Relaxed structures: P4/nmm LaOCl(001) on P63/m LaBr3(10-11)

4 cells of LaOCl(001) on 1 of LaBr3(10-11), with [010] along [1-210]; the film is strained by +0.6% and −2.8% in the plane and +1.5% along its normal. The learned potential PET-MAD placed the film on the substrate, for up to three pairs of terminations. DFT then relaxed up to 6 Å on each side of the interface, with the rest of the substrate held and the rest of the film rigid, and the same atoms of each slab alone.

The interface (30 Br, 24 Cl, 34 La and 24 O atoms), relaxed in r2SCAN+rVV10:
112
Lattice="7.973 0 0 3.9865 8.2501 0 0 0 53.76" pbc="T T F"
Br 10.121 4.457 7.141
Br 0.496 0.732 7.255
Br 6.814 5.677 7.82
La 4.009 6.221 8.659
La 7.998 3.104 9.107
Br 4.858 3.247 9.358
Br 6.678 0.307 10.155
Br 9.818 5.114 10.607
Br 2.068 1.53 10.834
Br 5.299 6.289 11.378
Br 7.13 3.329 12.101
La 3.988 3.618 12.306
La 7.973 0.472 12.926
Br 4.833 0.77 13.121
Br 10.698 6.058 13.882
Br 1.878 2.598 14.317
Br 6.095 7.286 14.685
Br 5.248 3.826 15.12
Br 7.126 0.864 15.881
La 3.986 1.163 16.076
La 3.986 6.251 16.705
Br 8.82 6.549 16.9
Br 2.725 3.587 17.661
Br 1.878 0.127 18.096
Br 6.095 4.815 18.464
Br 5.248 1.355 18.899
Br 11.113 6.643 19.66
La 7.973 6.941 19.854
La 3.993 3.79 20.498
Br 8.828 4.117 20.732
Br 2.668 1.117 21.423
Br 5.888 5.904 21.804
Br 6.13 2.324 22.188
Br 9.261 7.136 22.82
Br 3.194 4.243 23.424
La 7.903 4.472 23.706
La 3.882 1.235 24.184
Br 1.145 1.959 24.863
Br 6.474 6.798 25.084
Br 5.896 2.947 25.511
Cl 3.956 0.716 27.214
Cl 8.164 4.755 27.226
Cl 7.822 0.448 27.431
Cl 3.816 4.815 27.367
La 1.932 2.679 28.702
La 5.925 2.66 28.703
La 5.899 6.775 28.668
La 9.93 6.77 28.748
O 1.943 0.595 29.893
O 3.924 2.657 29.934
O 7.92 2.67 29.935
O 5.934 4.723 29.892
O 7.896 6.788 29.918
O 5.903 0.604 29.954
O 9.902 4.714 29.979
O 3.946 6.771 29.996
La 3.916 0.592 31.171
La 7.922 0.6 31.16
La 3.939 4.712 31.18
La 7.905 4.73 31.178
Cl 1.934 2.658 32.516
Cl 5.92 2.658 32.516
Cl 5.92 6.783 32.516
Cl 9.907 6.783 32.516
Cl 3.927 0.595 34.348
Cl 7.914 0.595 34.348
Cl 3.927 4.72 34.348
Cl 7.914 4.72 34.348
La 1.934 2.657 35.692
La 5.92 2.657 35.692
La 5.92 6.782 35.692
La 9.907 6.782 35.692
O 1.934 0.594 36.921
O 5.921 0.594 36.921
O 3.927 2.659 36.93
O 7.914 2.659 36.93
O 5.92 4.719 36.921
O 9.907 4.719 36.921
O 3.927 6.784 36.93
O 7.914 6.784 36.93
La 3.927 0.595 38.16
La 7.914 0.595 38.16
La 3.927 4.721 38.16
La 7.914 4.721 38.16
Cl 1.934 2.658 39.505
Cl 5.92 2.658 39.505
Cl 5.92 6.783 39.505
Cl 9.907 6.783 39.505
Cl 3.927 0.595 41.337
Cl 7.914 0.595 41.337
Cl 3.927 4.72 41.337
Cl 7.914 4.72 41.337
La 1.937 2.658 42.697
La 5.923 2.658 42.697
La 5.923 6.783 42.697
La 9.91 6.783 42.697
O 1.939 0.595 43.92
O 5.926 0.595 43.92
O 3.932 2.658 43.936
O 7.919 2.658 43.936
O 5.926 4.72 43.92
O 9.912 4.72 43.92
O 3.932 6.783 43.936
O 7.919 6.783 43.936
La 3.929 0.595 45.162
La 7.916 0.595 45.162
La 3.929 4.72 45.162
La 7.916 4.72 45.162
Cl 1.936 2.658 46.591
Cl 5.922 2.658 46.591
Cl 5.922 6.783 46.591
Cl 9.909 6.783 46.591

The strained slab of P4/nmm LaOCl(001) alone (24 Cl, 24 La and 24 O atoms), relaxed in r2SCAN+rVV10:
72
Lattice="7.973 0 0 3.9865 8.2501 0 0 0 33.6" pbc="T T F"
Cl 3.913 0.585 7.161
Cl 7.9 0.585 7.161
Cl 3.913 4.71 7.161
Cl 7.9 4.71 7.161
La 1.92 2.647 8.575
La 5.907 2.647 8.575
La 5.907 6.772 8.575
La 9.893 6.772 8.575
O 1.921 0.585 9.802
O 5.907 0.585 9.802
O 3.914 2.647 9.816
O 7.9 2.647 9.816
O 5.907 4.71 9.802
O 9.894 4.71 9.802
O 3.914 6.772 9.816
O 7.9 6.772 9.816
La 3.914 0.585 11.043
La 7.9 0.585 11.043
La 3.914 4.71 11.043
La 7.9 4.71 11.043
Cl 1.92 2.647 12.391
Cl 5.906 2.647 12.391
Cl 5.906 6.772 12.391
Cl 9.893 6.772 12.391
Cl 3.913 0.584 14.223
Cl 7.9 0.584 14.223
Cl 3.913 4.709 14.223
Cl 7.9 4.709 14.223
La 1.92 2.647 15.567
La 5.906 2.647 15.567
La 5.906 6.772 15.567
La 9.893 6.772 15.567
O 1.92 0.584 16.796
O 5.907 0.584 16.796
O 3.913 2.648 16.805
O 7.9 2.648 16.805
O 5.907 4.709 16.796
O 9.893 4.709 16.796
O 3.913 6.773 16.805
O 7.9 6.773 16.805
La 3.913 0.585 18.035
La 7.9 0.585 18.035
La 3.913 4.71 18.035
La 7.9 4.71 18.035
Cl 1.92 2.647 19.38
Cl 5.906 2.647 19.38
Cl 5.906 6.772 19.38
Cl 9.893 6.772 19.38
Cl 3.913 0.584 21.212
Cl 7.9 0.584 21.212
Cl 3.913 4.709 21.212
Cl 7.9 4.709 21.212
La 1.923 2.647 22.572
La 5.909 2.647 22.572
La 5.909 6.772 22.572
La 9.896 6.772 22.572
O 1.925 0.585 23.795
O 5.912 0.585 23.795
O 3.918 2.647 23.81
O 7.905 2.647 23.81
O 5.912 4.71 23.795
O 9.898 4.71 23.795
O 3.918 6.772 23.81
O 7.905 6.772 23.81
La 3.915 0.584 25.037
La 7.902 0.584 25.037
La 3.915 4.709 25.037
La 7.902 4.709 25.037
Cl 1.922 2.647 26.466
Cl 5.908 2.647 26.466
Cl 5.908 6.772 26.466
Cl 9.895 6.772 26.466
